Relaxed structures from a DFT study of interstitial Ga inside the layer in free-standing monolayer GaS

They can include metastable forms and reference structures, such as a clean host or a free molecule. Learned potentials proposed many of the starting structures, and made any amorphous part.

A slab (Ga73S72, charge -1), relaxed in r2SCAN+rVV10:
145
Lattice="21.4627 0 0 -10.7314 18.5873 0 0 0 21" pbc="T T F"
S 8.689 17.366 7.639
S -8.762 17.445 7.891
S 0.017 2.096 8.131
S 8.94 11.344 8.146
S 7.092 14.389 8.125
S 5.3 17.54 8.091
S 7.138 2.069 8.206
S 10.723 2.066 8.19
S 14.308 2.065 8.174
S 5.353 5.147 8.216
S -1.781 5.201 8.177
S 8.938 5.159 8.197
S 12.523 5.161 8.188
S 16.107 5.166 8.189
S 3.563 8.237 8.2
S 7.146 8.246 8.191
S -3.575 8.258 8.203
S 0.003 8.252 8.216
S 10.733 8.251 8.178
S 14.314 8.256 8.186
S -5.357 11.349 8.178
S 1.775 11.342 8.186
S 5.341 11.324 8.158
S 12.527 11.347 8.156
S -1.792 11.352 8.192
S -7.136 14.431 8.212
S 3.541 14.435 8.151
S -3.574 14.453 8.182
S -0.016 14.451 8.181
S 10.752 14.458 8.174
S -5.372 17.566 8.245
S -1.801 17.555 8.188
S 1.766 17.554 8.176
S 3.534 2.06 8.338
S 17.923 2.088 8.266
S 1.776 5.12 8.314
Ga 10.658 18.233 8.649
Ga 8.878 15.543 9.086
Ga 7.235 18.508 9.141
Ga 8.942 9.292 9.244
Ga 12.522 9.291 9.248
Ga 3.568 12.382 9.24
Ga 7.133 12.361 9.221
Ga 10.73 12.382 9.219
Ga -8.927 15.542 9.225
Ga 1.779 15.486 9.242
Ga 5.335 15.503 9.193
Ga 3.586 18.572 9.235
Ga 7.161 0.008 9.283
Ga -1.72 3.107 9.336
Ga 5.365 3.095 9.317
Ga 8.937 3.094 9.272
Ga 12.528 3.09 9.256
Ga 16.094 3.097 9.266
Ga -3.555 6.183 9.278
Ga -0.029 6.19 9.319
Ga 3.571 6.186 9.306
Ga 7.146 6.186 9.274
Ga 10.735 6.19 9.26
Ga 14.322 6.189 9.261
Ga -5.359 9.29 9.264
Ga -1.787 9.287 9.276
Ga 1.784 9.284 9.278
Ga 5.35 9.28 9.258
Ga -3.578 12.388 9.261
Ga -0.005 12.387 9.26
Ga 14.313 12.363 9.254
Ga -5.352 15.481 9.272
Ga -1.793 15.489 9.262
Ga -7.233 18.536 9.298
Ga -0.007 18.584 9.258
Ga 1.691 3.032 9.41
Ga 20.44 0.567 10.551
Ga 10.735 12.397 11.648
Ga 5.356 15.515 11.636
Ga 8.95 15.593 11.551
Ga 7.189 18.54 11.608
Ga 7.189 0.011 11.712
Ga 5.379 3.108 11.746
Ga 8.948 3.099 11.71
Ga 12.532 3.091 11.694
Ga 16.096 3.106 11.692
Ga -3.549 6.183 11.719
Ga 3.599 6.233 11.733
Ga 7.157 6.199 11.713
Ga 10.74 6.197 11.696
Ga 14.322 6.194 11.698
Ga -5.362 9.298 11.699
Ga -1.789 9.299 11.714
Ga 1.79 9.302 11.715
Ga 5.37 9.315 11.695
Ga 8.948 9.307 11.682
Ga 12.522 9.301 11.687
Ga -3.577 12.393 11.7
Ga 0.002 12.395 11.697
Ga 3.582 12.398 11.677
Ga 7.158 12.402 11.65
Ga 14.308 12.379 11.683
Ga -5.346 15.482 11.703
Ga -1.784 15.49 11.701
Ga 1.794 15.491 11.68
Ga -8.938 15.583 11.693
Ga 0.01 18.585 11.693
Ga 3.596 18.576 11.676
Ga -1.666 3.008 11.802
Ga -0.035 6.208 11.761
Ga -7.168 18.541 11.766
Ga 1.709 3.135 11.88
Ga 0.379 0.277 12.365
S 7.179 14.485 12.649
S 10.71 14.494 12.643
S 17.875 2.022 12.698
S 8.948 11.379 12.74
S -7.161 14.45 12.728
S 3.586 14.459 12.738
S 3.591 2.054 12.793
S 7.174 2.068 12.808
S 10.74 2.064 12.771
S 14.309 2.055 12.764
S 5.381 5.178 12.815
S 8.955 5.17 12.778
S 12.525 5.162 12.766
S 16.098 5.166 12.782
S 1.82 5.261 12.828
S -3.585 8.272 12.777
S 0.001 8.298 12.803
S 3.597 8.302 12.797
S 7.164 8.277 12.765
S 10.733 8.269 12.76
S 14.304 8.267 12.766
S -5.368 11.364 12.775
S -1.789 11.371 12.777
S 1.796 11.376 12.77
S 5.379 11.383 12.756
S 12.509 11.369 12.757
S -3.565 14.451 12.785
S 0.008 14.461 12.767
S -5.311 17.549 12.772
S 5.343 17.534 12.761
S 8.936 17.528 12.79
S -1.766 17.552 12.783
S 1.795 17.553 12.753
S -1.806 5.206 12.858
S -8.712 17.434 13.13
S 0.054 2.41 13.361

A slab (Ga73S72, charge -1), relaxed in HSE06:
145
Lattice="21.5908 0 0 -10.7954 18.6982 0 0 0 21" pbc="T T F"
S 18.017 2.207 8.079
S -1.783 5.237 8.139
S 3.572 14.508 8.142
S 10.811 14.527 8.126
S 5.301 17.576 8.084
S 9.047 17.632 8.127
S -8.974 17.655 8.127
S 0.023 2.122 8.205
S 3.614 2.079 8.182
S 7.212 2.076 8.175
S 10.812 2.067 8.178
S 14.41 2.069 8.172
S 1.805 5.216 8.187
S 5.408 5.192 8.175
S 9.011 5.186 8.176
S 12.613 5.186 8.177
S 16.206 5.229 8.19
S -3.6 8.324 8.192
S 0 8.324 8.179
S 3.602 8.309 8.163
S 7.205 8.303 8.175
S 10.805 8.299 8.175
S 14.394 8.32 8.171
S -5.406 11.436 8.172
S -1.811 11.434 8.174
S 1.788 11.421 8.179
S 5.383 11.411 8.188
S 9.004 11.413 8.183
S 12.589 11.425 8.183
S -3.61 14.546 8.172
S -0.012 14.539 8.193
S 7.172 14.501 8.207
S -7.209 14.55 8.191
S 1.777 17.632 8.192
S -5.398 17.665 8.182
S -1.807 17.655 8.171
Ga 17.949 0.03 8.961
Ga 0.008 0.028 9.24
Ga 5.412 3.112 9.242
Ga 9.015 3.107 9.241
Ga 12.618 3.104 9.243
Ga 16.213 3.133 9.227
Ga -0.016 6.242 9.244
Ga 3.608 6.24 9.24
Ga 7.209 6.226 9.239
Ga 10.814 6.222 9.241
Ga 14.403 6.247 9.246
Ga 1.804 9.347 9.235
Ga 5.397 9.337 9.24
Ga 9.007 9.339 9.242
Ga -5.404 9.361 9.243
Ga -1.799 9.36 9.245
Ga 12.597 9.351 9.243
Ga -3.61 12.472 9.24
Ga -0.009 12.46 9.245
Ga 3.583 12.475 9.246
Ga 10.794 12.492 9.241
Ga 14.385 12.472 9.242
Ga -5.408 15.587 9.242
Ga -1.812 15.581 9.243
Ga 8.978 15.563 9.24
Ga 12.558 15.603 9.232
Ga -7.22 18.688 9.241
Ga -3.599 18.696 9.243
Ga -0.008 18.684 9.246
Ga 3.595 18.675 9.228
Ga -1.764 3.133 9.317
Ga 1.829 3.139 9.257
Ga -3.555 6.235 9.251
Ga 7.193 12.429 9.258
Ga 1.82 15.543 9.252
Ga 5.404 15.544 9.32
Ga 19.093 0.895 11.054
Ga 6.97 17.296 11.051
Ga 0.055 0.048 11.677
Ga 7.198 -0.002 11.703
Ga 5.421 3.112 11.701
Ga 9.025 3.104 11.702
Ga 12.644 3.088 11.703
Ga 16.263 3.118 11.69
Ga 1.846 3.153 11.713
Ga 3.616 6.243 11.699
Ga 7.214 6.222 11.699
Ga 10.821 6.213 11.702
Ga 14.409 6.243 11.703
Ga -3.572 6.27 11.724
Ga 0.014 6.292 11.714
Ga 1.804 9.345 11.691
Ga 5.397 9.327 11.699
Ga 9.011 9.33 11.702
Ga 12.597 9.348 11.703
Ga -5.412 9.373 11.702
Ga -1.803 9.371 11.706
Ga 3.553 12.422 11.716
Ga 7.188 12.404 11.714
Ga -3.617 12.476 11.703
Ga -0.021 12.457 11.706
Ga 10.793 12.482 11.711
Ga 14.379 12.477 11.701
Ga 1.781 15.54 11.725
Ga 8.982 15.507 11.677
Ga -5.415 15.589 11.701
Ga -1.828 15.582 11.702
Ga 12.552 15.606 11.711
Ga 3.633 18.637 11.69
Ga -7.214 18.691 11.711
Ga -0.002 18.681 11.704
Ga -1.716 3.381 11.789
Ga 5.21 15.375 11.792
S 8.954 17.681 12.631
S 14.453 2.043 12.736
S 3.632 2.08 12.772
S 7.221 2.076 12.769
S 10.825 2.065 12.765
S 0.06 2.152 12.773
S 18.084 2.215 12.764
S 1.82 5.235 12.771
S 5.414 5.192 12.765
S 9.015 5.182 12.766
S 12.621 5.174 12.765
S 16.206 5.216 12.753
S 3.601 8.308 12.773
S 7.206 8.296 12.765
S 10.809 8.289 12.769
S 14.393 8.319 12.775
S -3.613 8.356 12.77
S 0.01 8.359 12.777
S -5.414 11.445 12.773
S -1.823 11.44 12.776
S 1.761 11.392 12.777
S 5.371 11.385 12.772
S 9.011 11.394 12.772
S 12.591 11.422 12.766
S -3.623 14.548 12.773
S -0.048 14.533 12.77
S 7.162 14.451 12.775
S 10.805 14.525 12.826
S -7.217 14.554 12.754
S 5.325 17.511 12.763
S 1.787 17.638 12.753
S -8.978 17.659 12.825
S -5.396 17.665 12.766
S -1.808 17.655 12.775
S -1.759 5.402 12.918
S 3.437 14.402 12.921

A slab (Ga73S72, charge -2, net moment 1 μB), relaxed in r2SCAN+rVV10:
145
Lattice="21.4627 0 0 -10.7314 18.5873 0 0 0 21" pbc="T T F"
S 9.46 17.253 6.903
S 10.93 14.279 8.447
S -8.698 17.47 8.452
S -0.038 2.104 8.722
S 7.11 14.473 8.732
Ga 9.129 15.835 8.664
Ga 10.515 18.262 8.662
S 3.59 2.067 8.802
S 5.375 5.161 8.84
S 3.58 8.259 8.847
S 7.158 8.252 8.84
S -5.319 11.314 8.828
S 8.945 11.344 8.805
S 12.555 11.293 8.813
S -7.076 14.411 8.779
S -3.515 14.437 8.829
S -5.294 17.554 8.814
S 7.184 2.064 8.851
S 10.77 2.059 8.923
S -1.802 5.1 8.946
S 1.786 5.144 8.861
S 12.543 5.131 8.923
S 8.96 5.151 8.874
S -3.558 8.218 8.892
S 0.005 8.242 8.865
S 10.746 8.233 8.851
S 14.338 8.213 8.877
S -1.757 11.34 8.869
S 1.808 11.364 8.867
S 5.382 11.371 8.864
S 0.047 14.461 8.894
S -1.733 17.551 8.878
S 14.357 2.035 9.033
S 16.114 5.102 8.962
S 3.628 14.499 8.952
S 1.849 17.568 8.964
S 17.895 1.934 9.093
S 5.482 17.61 9.096
Ga 12.476 15.512 9.675
Ga 10.754 12.44 9.801
Ga -7.188 18.541 9.801
Ga 1.74 3.011 9.868
Ga 5.364 3.083 9.898
Ga -0.002 6.164 9.942
Ga 3.571 6.183 9.912
Ga 7.157 6.193 9.922
Ga -5.345 9.272 9.94
Ga -1.774 9.273 9.946
Ga 1.795 9.289 9.927
Ga 5.374 9.305 9.914
Ga 8.952 9.299 9.899
Ga 12.542 9.27 9.919
Ga -7.127 12.37 9.859
Ga -3.558 12.379 9.914
Ga 0.024 12.388 9.947
Ga 3.603 12.408 9.945
Ga 7.206 12.478 9.874
Ga -5.335 15.475 9.86
Ga -1.76 15.48 9.942
Ga -3.548 18.577 9.92
Ga 19.708 2.983 10.023
Ga 8.956 3.088 9.955
Ga 12.551 3.078 10.031
Ga 10.745 6.187 9.954
Ga 14.335 6.168 9.991
Ga 17.897 6.16 10.003
Ga 1.827 15.495 10.006
Ga 5.486 15.517 10.031
Ga 0.035 18.576 9.993
Ga 16.163 3.045 10.112
Ga 3.655 18.555 10.116
Ga 7.247 18.532 10.4
Ga 9.347 17.317 10.595
Ga 10.702 12.493 12.248
Ga 12.41 15.549 12.152
Ga -7.258 18.558 12.248
Ga 1.722 3.037 12.314
Ga 5.342 3.082 12.332
Ga 3.568 6.183 12.346
Ga 5.37 9.304 12.348
Ga 8.942 9.319 12.332
Ga 12.507 9.324 12.35
Ga 14.292 12.41 12.287
Ga 7.17 12.477 12.32
Ga -5.392 15.491 12.288
Ga 8.929 3.094 12.391
Ga -0.002 6.194 12.374
Ga 7.146 6.199 12.359
Ga 10.726 6.207 12.391
Ga 14.3 6.223 12.426
Ga 17.878 6.204 12.438
Ga -5.372 9.312 12.379
Ga -1.787 9.292 12.383
Ga 1.789 9.291 12.365
Ga -3.591 12.397 12.353
Ga 0 12.388 12.384
Ga 3.576 12.392 12.377
Ga -1.809 15.483 12.38
Ga 1.776 15.489 12.44
Ga -3.612 18.58 12.351
Ga -0.029 18.579 12.427
Ga 12.521 3.096 12.465
Ga 16.121 3.116 12.549
Ga 19.664 3.069 12.483
Ga 5.385 15.51 12.491
Ga 8.86 15.839 12.554
Ga 10.388 18.469 12.552
Ga 3.572 18.555 12.552
Ga 17.726 0.091 12.831
S -7.229 14.497 13.276
S 3.549 2.03 13.356
S 7.123 2.06 13.434
S 1.791 5.125 13.4
S 5.357 5.149 13.42
S 3.584 8.254 13.426
S 7.16 8.271 13.421
S 10.719 8.288 13.434
S -5.392 11.39 13.42
S -1.802 11.364 13.443
S 5.396 11.371 13.405
S 8.958 11.397 13.356
S 12.481 11.415 13.351
S -3.619 14.461 13.421
S 10.715 14.516 13.352
S -9.002 17.533 13.352
S -5.435 17.558 13.352
S 0.006 2.05 13.506
S 10.697 2.067 13.5
S -1.772 5.197 13.486
S 8.926 5.171 13.452
S 12.5 5.19 13.499
S 16.068 5.238 13.544
S -3.582 8.295 13.474
S 0.01 8.264 13.452
S 14.287 8.311 13.461
S 1.788 11.345 13.454
S -0.034 14.441 13.476
S 3.553 14.422 13.491
S 7.163 14.451 13.521
S -1.844 17.546 13.462
S 1.708 17.54 13.547
S 14.285 2.078 13.58
S 17.878 2.261 13.77
S 5.192 17.463 13.775
S 8.736 17.672 14.097

A slab (Ga73S72, charge -2, net moment 1 μB), relaxed in HSE06:
145
Lattice="21.5908 0 0 -10.7954 18.6982 0 0 0 21" pbc="T T F"
S 9.543 17.339 6.882
S 10.999 14.361 8.445
S -8.744 17.572 8.448
Ga 9.187 15.923 8.641
Ga 10.584 18.371 8.638
S -0.045 2.123 8.711
S 7.145 14.563 8.719
S 3.607 2.083 8.798
S 7.223 2.08 8.848
S 5.402 5.197 8.833
S 3.597 8.313 8.839
S 7.197 8.305 8.834
S 10.807 8.286 8.849
S -5.354 11.385 8.828
S 8.996 11.415 8.802
S 12.631 11.362 8.813
S -7.123 14.5 8.782
S -3.541 14.526 8.828
S -5.326 17.66 8.811
S 10.829 2.075 8.923
S -1.82 5.137 8.942
S 1.791 5.183 8.851
S 9.009 5.186 8.872
S 12.613 5.166 8.924
S -3.585 8.272 8.891
S -0.001 8.297 8.86
S 14.42 8.266 8.877
S -1.773 11.412 8.867
S 1.813 11.436 8.861
S 5.407 11.442 8.855
S 0.042 14.551 8.892
S 3.643 14.591 8.946
S -1.748 17.659 8.877
S 14.435 2.054 9.035
S 16.204 5.139 8.963
S 1.854 17.678 8.965
S 17.988 1.955 9.093
S 5.502 17.724 9.095
Ga 12.545 15.609 9.667
Ga 1.743 3.036 9.848
Ga 10.819 12.511 9.792
Ga -7.228 18.654 9.789
Ga 5.391 3.107 9.884
Ga 9.004 3.111 9.944
Ga -0.008 6.206 9.927
Ga 3.587 6.225 9.896
Ga 7.194 6.234 9.908
Ga 10.804 6.228 9.945
Ga -5.381 9.332 9.932
Ga -1.79 9.333 9.935
Ga 1.801 9.349 9.912
Ga 12.614 9.328 9.912
Ga 5.401 9.365 9.898
Ga 9.001 9.358 9.886
Ga -7.172 12.447 9.853
Ga -3.583 12.457 9.906
Ga 0.02 12.466 9.935
Ga 3.62 12.487 9.93
Ga 7.242 12.556 9.855
Ga -5.37 15.569 9.852
Ga -1.775 15.576 9.932
Ga -3.573 18.691 9.91
Ga 19.818 3.003 10.008
Ga 12.619 3.102 10.025
Ga 14.414 6.21 9.985
Ga 17.999 6.202 9.993
Ga 1.833 15.592 9.995
Ga 5.515 15.617 10.014
Ga 0.03 18.691 9.985
Ga 16.25 3.07 10.108
Ga 3.669 18.672 10.109
Ga 7.282 18.648 10.392
Ga 9.399 17.423 10.595
Ga 12.477 15.647 12.166
Ga 1.727 3.061 12.319
Ga 5.368 3.105 12.341
Ga 8.991 9.378 12.344
Ga 14.374 12.488 12.304
Ga 7.207 12.555 12.327
Ga 10.765 12.569 12.262
Ga -5.428 15.587 12.304
Ga -7.302 18.671 12.26
Ga 8.977 3.116 12.404
Ga -0.007 6.235 12.382
Ga 3.584 6.225 12.354
Ga 7.183 6.24 12.369
Ga 10.785 6.249 12.405
Ga 14.381 6.264 12.443
Ga -5.407 9.372 12.395
Ga -1.801 9.352 12.396
Ga 1.796 9.351 12.374
Ga 5.397 9.364 12.355
Ga 12.578 9.382 12.366
Ga -3.616 12.475 12.368
Ga -0.004 12.466 12.396
Ga 3.593 12.47 12.386
Ga -1.824 15.579 12.394
Ga -3.636 18.695 12.364
Ga -0.033 18.693 12.443
Ga 12.589 3.119 12.482
Ga 19.774 3.091 12.493
Ga 17.981 6.246 12.452
Ga 1.783 15.585 12.453
Ga 5.412 15.608 12.499
Ga 16.212 3.138 12.568
Ga 8.909 15.941 12.577
Ga 10.441 18.582 12.575
Ga 3.589 18.671 12.569
Ga 17.831 0.092 12.849
S -7.276 14.588 13.282
S 3.564 2.047 13.353
S 7.159 2.077 13.437
S 1.797 5.161 13.399
S 5.383 5.185 13.42
S 3.601 8.308 13.425
S 7.196 8.325 13.421
S 10.777 8.342 13.439
S -1.815 11.436 13.448
S 5.423 11.442 13.404
S -5.427 11.461 13.429
S 9.006 11.469 13.357
S 12.553 11.484 13.359
S -3.643 14.551 13.428
S 10.777 14.603 13.358
S -9.057 17.642 13.357
S -5.469 17.666 13.358
S 0.001 2.069 13.506
S 10.754 2.083 13.506
S -1.786 5.233 13.488
S 8.973 5.206 13.455
S 12.569 5.226 13.507
S -3.606 8.349 13.48
S 0.007 8.318 13.454
S 14.369 8.364 13.469
S 1.795 11.416 13.455
S -0.038 14.531 13.48
S 3.57 14.512 13.492
S 7.199 14.541 13.521
S -1.859 17.654 13.468
S 14.363 2.096 13.59
S 16.162 5.273 13.553
S 1.714 17.647 13.553
S 17.981 2.281 13.779
S 5.216 17.569 13.782
S 8.78 17.784 14.118

A slab (Ga73S72, net moment 1 μB), relaxed in HSE06:
145
Lattice="21.5908 0 0 -10.7954 18.6982 0 0 0 21" pbc="T T F"
S 14.345 2.034 7.127
S 16.207 5.258 7.127
S 3.581 2.081 7.243
S 7.183 2.077 7.227
S 10.777 2.074 7.213
S 17.927 2.115 7.212
S 1.795 5.195 7.246
S 5.392 5.195 7.237
S 8.991 5.194 7.22
S 12.595 5.193 7.204
S -3.593 8.327 7.23
S -0.001 8.308 7.245
S 3.596 8.31 7.244
S 7.193 8.313 7.233
S 10.792 8.315 7.22
S 14.388 8.328 7.213
S -5.399 11.436 7.227
S -1.797 11.43 7.236
S 1.799 11.426 7.245
S 5.397 11.429 7.244
S 8.992 11.431 7.237
S 12.588 11.438 7.227
S -7.202 14.548 7.234
S -3.601 14.544 7.233
S -0.002 14.54 7.236
S 3.6 14.545 7.244
S 7.195 14.546 7.247
S 10.784 14.556 7.243
S 1.788 17.646 7.229
S -8.996 17.659 7.219
S -5.404 17.661 7.234
S -1.808 17.656 7.227
S -0.036 2.095 7.267
S -1.801 5.19 7.256
S 5.4 17.663 7.256
S 8.963 17.682 7.266
Ga 16.06 3.193 8.244
Ga -0.001 0 8.268
Ga 3.594 0 8.296
Ga 7.195 0.002 8.294
Ga 10.789 0.004 8.287
Ga 14.377 0.015 8.281
Ga 17.954 0.074 8.312
Ga 1.782 3.12 8.306
Ga 5.394 3.117 8.299
Ga 8.993 3.115 8.286
Ga 12.611 3.105 8.258
Ga 19.708 3.113 8.312
Ga -0.005 6.232 8.312
Ga 3.598 6.233 8.308
Ga 7.2 6.232 8.294
Ga 10.802 6.229 8.276
Ga 14.412 6.224 8.258
Ga 17.971 6.24 8.281
Ga 1.796 9.349 8.31
Ga 5.398 9.349 8.305
Ga 8.998 9.346 8.294
Ga -1.802 9.355 8.304
Ga 12.594 9.352 8.286
Ga 16.186 9.353 8.288
Ga -3.601 12.466 8.298
Ga -0.003 12.467 8.306
Ga 3.597 12.468 8.309
Ga 7.196 12.465 8.308
Ga 10.793 12.468 8.299
Ga 14.391 12.466 8.294
Ga -8.999 15.586 8.296
Ga -5.399 15.583 8.297
Ga -1.801 15.583 8.298
Ga 1.793 15.581 8.304
Ga 5.395 15.586 8.312
Ga 8.985 15.594 8.305
Ga 10.796 0.009 10.749
Ga 14.389 0.025 10.746
Ga 9.008 3.115 10.747
Ga 12.632 3.112 10.717
Ga 16.208 3.108 10.697
Ga 10.806 6.227 10.737
Ga 14.416 6.203 10.717
Ga 17.968 6.224 10.746
Ga 12.602 9.34 10.747
Ga 16.185 9.344 10.75
Ga -10.751 18.673 10.715
Ga 7.205 0.002 10.756
Ga 17.969 0.061 10.775
Ga 1.85 3.134 10.769
Ga 5.416 3.117 10.76
Ga 19.726 3.106 10.775
Ga -0.002 6.228 10.77
Ga 3.606 6.236 10.77
Ga 7.207 6.232 10.756
Ga -1.804 9.347 10.764
Ga 1.796 9.348 10.771
Ga 5.401 9.347 10.766
Ga 9.002 9.341 10.756
Ga 10.804 12.449 10.76
Ga -3.599 12.462 10.76
Ga -0.003 12.467 10.767
Ga 3.598 12.468 10.771
Ga 7.198 12.457 10.77
Ga 14.396 12.458 10.756
Ga 9.006 15.529 10.769
Ga -8.987 15.571 10.759
Ga -5.392 15.578 10.758
Ga -1.797 15.584 10.76
Ga 1.799 15.587 10.764
Ga 5.4 15.586 10.77
Ga -7.183 18.695 10.759
S 0.015 2.061 11.793
S 3.62 2.072 11.837
S 7.208 2.078 11.823
S 10.804 2.084 11.804
S 14.405 2.087 11.812
S -1.811 5.189 11.821
S 1.804 5.195 11.845
S 5.406 5.193 11.827
S 9.006 5.193 11.813
S 12.607 5.187 11.786
S 16.19 5.18 11.812
S -3.605 8.306 11.816
S -0.003 8.306 11.836
S 3.6 8.311 11.836
S 7.202 8.307 11.826
S 10.801 8.302 11.813
S 14.392 8.299 11.804
S -5.398 11.423 11.822
S -1.802 11.426 11.831
S 1.798 11.427 11.835
S 5.398 11.425 11.836
S 9.001 11.419 11.828
S 12.599 11.417 11.823
S -7.192 14.538 11.825
S -3.597 14.542 11.825
S 0 14.546 11.831
S 3.6 14.548 11.835
S 7.198 14.538 11.845
S 10.811 14.527 11.837
S -8.985 17.653 11.832
S -5.391 17.658 11.824
S -1.796 17.662 11.822
S 1.8 17.668 11.816
S 5.396 17.672 11.821
S 9.018 17.655 11.793
S 18.154 1.984 12.069
Ga 19.97 0.937 13.873

A slab (Ga73S72, charge +2, net moment 1 μB), relaxed in HSE06:
145
Lattice="21.5908 0 0 -10.7954 18.6982 0 0 0 21" pbc="T T F"
S 0.031 2.094 8.201
S 3.615 2.081 8.191
S 7.203 2.082 8.196
S 10.79 2.082 8.196
S 14.377 2.081 8.191
S 17.961 2.094 8.201
S 1.81 5.205 8.192
S 5.404 5.199 8.195
S 8.996 5.198 8.194
S 12.588 5.199 8.196
S 16.182 5.205 8.192
S -1.799 5.286 8.191
S -3.605 8.328 8.194
S 0.006 8.328 8.194
S 3.602 8.315 8.196
S 7.198 8.311 8.195
S 10.794 8.311 8.195
S 14.39 8.315 8.196
S -5.397 11.427 8.194
S -1.799 11.43 8.198
S 1.798 11.428 8.194
S 5.395 11.421 8.196
S 8.996 11.42 8.196
S 12.596 11.421 8.196
S -7.182 14.528 8.192
S -3.596 14.543 8.198
S -0.003 14.544 8.198
S 3.584 14.529 8.193
S 7.19 14.527 8.193
S 10.802 14.527 8.193
S -8.911 17.611 8.191
S 5.314 17.612 8.192
S 8.996 17.621 8.203
S -5.377 17.658 8.193
S -1.799 17.661 8.194
S 1.779 17.658 8.194
Ga -1.8 3.238 9.126
Ga -10.686 18.633 9.118
Ga 7.088 18.635 9.122
Ga 3.673 0.021 9.27
Ga 7.215 0.01 9.266
Ga 10.777 0.01 9.266
Ga 14.32 0.021 9.271
Ga 5.425 3.133 9.265
Ga 8.996 3.129 9.266
Ga 12.567 3.132 9.266
Ga 1.867 3.154 9.27
Ga 16.125 3.154 9.271
Ga 7.206 6.239 9.266
Ga 10.786 6.239 9.266
Ga 0.052 6.285 9.27
Ga 3.624 6.25 9.266
Ga 14.368 6.25 9.265
Ga 17.94 6.285 9.27
Ga 5.405 9.345 9.266
Ga 8.996 9.338 9.266
Ga 12.586 9.344 9.266
Ga -1.8 9.364 9.267
Ga 1.812 9.362 9.266
Ga 16.179 9.362 9.266
Ga 3.594 12.447 9.267
Ga 7.195 12.433 9.266
Ga 10.797 12.433 9.266
Ga 14.398 12.447 9.266
Ga -3.599 12.467 9.266
Ga 0 12.467 9.266
Ga 5.375 15.509 9.271
Ga 8.996 15.499 9.271
Ga 12.617 15.508 9.27
Ga -5.384 15.577 9.266
Ga -1.799 15.585 9.266
Ga 1.786 15.577 9.268
Ga 19.795 1.029 10.505
Ga 3.674 0.021 11.727
Ga 7.216 0.01 11.73
Ga 10.777 0.01 11.73
Ga 14.319 0.021 11.728
Ga 5.425 3.133 11.731
Ga 8.996 3.129 11.73
Ga 12.567 3.133 11.732
Ga 1.868 3.155 11.729
Ga 16.125 3.154 11.729
Ga 7.206 6.239 11.73
Ga 10.786 6.239 11.73
Ga 0.052 6.286 11.728
Ga 3.624 6.25 11.732
Ga 14.368 6.25 11.732
Ga 17.94 6.286 11.727
Ga 5.405 9.344 11.73
Ga 8.996 9.338 11.731
Ga 12.586 9.344 11.731
Ga -1.8 9.364 11.73
Ga 1.813 9.362 11.73
Ga 16.179 9.362 11.73
Ga 3.593 12.447 11.731
Ga 7.195 12.433 11.732
Ga 10.797 12.432 11.732
Ga 14.398 12.446 11.73
Ga -3.599 12.467 11.729
Ga 0 12.467 11.729
Ga 5.375 15.508 11.728
Ga 8.996 15.499 11.729
Ga 12.617 15.507 11.727
Ga -5.384 15.577 11.729
Ga -1.799 15.585 11.729
Ga 1.786 15.577 11.73
Ga -1.8 3.243 11.872
Ga -10.682 18.631 11.88
Ga 7.083 18.632 11.876
S 0.031 2.094 12.797
S 3.616 2.081 12.807
S 7.203 2.082 12.8
S 10.789 2.082 12.801
S 14.377 2.082 12.807
S 17.961 2.094 12.797
S 1.811 5.205 12.806
S 5.404 5.199 12.801
S 8.996 5.198 12.802
S 12.588 5.199 12.802
S 16.181 5.206 12.806
S -1.8 5.289 12.809
S -3.605 8.329 12.804
S 0.006 8.329 12.803
S 3.602 8.315 12.801
S 7.198 8.31 12.802
S 10.794 8.31 12.802
S 14.39 8.315 12.801
S -5.396 11.428 12.802
S -1.8 11.43 12.798
S 1.797 11.428 12.802
S 5.395 11.421 12.801
S 8.996 11.419 12.802
S 12.597 11.421 12.801
S -7.182 14.528 12.804
S -3.596 14.543 12.797
S -0.003 14.543 12.798
S 3.583 14.528 12.805
S 7.19 14.526 12.807
S 10.802 14.526 12.806
S -8.909 17.609 12.809
S 5.311 17.61 12.809
S 8.996 17.622 12.796
S -5.376 17.657 12.804
S -1.799 17.661 12.802
S 1.778 17.658 12.804
